Relaxed structures: P63/mmc Hf(0001) on Fm-3m Cs2GeF6(111)

4 cells of Hf(0001) on 1 of Cs2GeF6(111), with [2-1-10] along [10-1]; the film is strained by −1.8% and −1.8% in the plane and +0.8% along its normal. The learned potential PET-MAD placed the film on the substrate, for up to three pairs of terminations. DFT then relaxed up to 6 Å on each side of the interface, with the rest of the substrate held and the rest of the film rigid, and the same atoms of each slab alone.

The interface (Cs8F24Ge4Hf20), relaxed in r2SCAN+rVV10:
56
Lattice="6.248 0 0 -3.124 5.4109 0 0 0 44.8" pbc="T T F"
Cs 0.001 3.604 6.605
F 1.285 0.745 6.809
F 4.955 0.741 6.81
F 3.121 3.922 6.808
Ge 6.247 0 7.824
F -0.006 1.473 8.883
F -1.85 4.674 8.882
F 1.847 4.672 8.883
Cs 3.127 1.805 9.163
Cs 0 0 11.717
F 3.124 0.324 11.946
F 1.842 2.544 11.946
F 4.406 2.544 11.946
Ge 3.124 1.804 12.993
F 1.842 1.064 14.039
F 4.406 1.064 14.039
F 3.124 3.284 14.039
Cs 0 3.607 14.268
Cs 3.124 1.804 16.819
F 0 2.127 17.048
F -1.282 4.347 17.048
F 1.282 4.347 17.048
Ge 0 3.607 18.094
F -1.282 2.867 19.141
F 1.282 2.867 19.141
F 0 5.087 19.141
Cs 0 0 19.37
Cs 0.034 3.602 21.944
F 3.162 3.881 22.236
F 1.362 0.762 22.259
F 4.966 0.761 22.266
Ge -3.079 5.396 23.335
Cs 3.171 1.797 24.707
F 0.076 1.856 25.739
F 1.566 4.452 25.744
F -1.437 4.461 25.768
Hf 0.074 1.78 27.708
Hf -1.484 4.491 27.741
Hf 1.639 4.496 27.712
Hf 3.202 1.784 28.284
Hf -3.054 5.397 30.439
Hf -1.466 2.702 30.528
Hf 1.606 2.706 30.524
Hf 0.074 5.37 30.53
Hf 0.075 1.787 33.029
Hf 3.199 1.787 33.029
Hf -1.487 4.492 33.029
Hf 1.637 4.492 33.029
Hf -1.488 2.687 35.603
Hf 1.636 2.687 35.603
Hf -3.05 5.392 35.603
Hf 0.074 5.392 35.603
Hf 0.071 1.786 38.05
Hf 3.195 1.786 38.05
Hf -1.491 4.491 38.05
Hf 1.633 4.491 38.05

The strained slab of P63/mmc Hf(0001) alone (Hf20), relaxed in r2SCAN+rVV10:
20
Lattice="6.248 0 0 -3.124 5.4109 0 0 0 24" pbc="T T F"
Hf 0.105 1.778 7.011
Hf 3.229 1.779 7.011
Hf -1.457 4.484 7.011
Hf 1.667 4.485 7.011
Hf -1.465 2.685 9.395
Hf 1.658 2.685 9.395
Hf -3.027 5.391 9.395
Hf 0.096 5.391 9.396
Hf 0.099 1.782 12.002
Hf 3.223 1.782 12.002
Hf -1.463 4.488 12.002
Hf 1.661 4.488 12.002
Hf -1.464 2.682 14.575
Hf 1.66 2.682 14.575
Hf -3.026 5.388 14.575
Hf 0.098 5.388 14.575
Hf 0.095 1.781 17.022
Hf 3.218 1.781 17.022
Hf -1.468 4.486 17.022
Hf 1.657 4.486 17.022
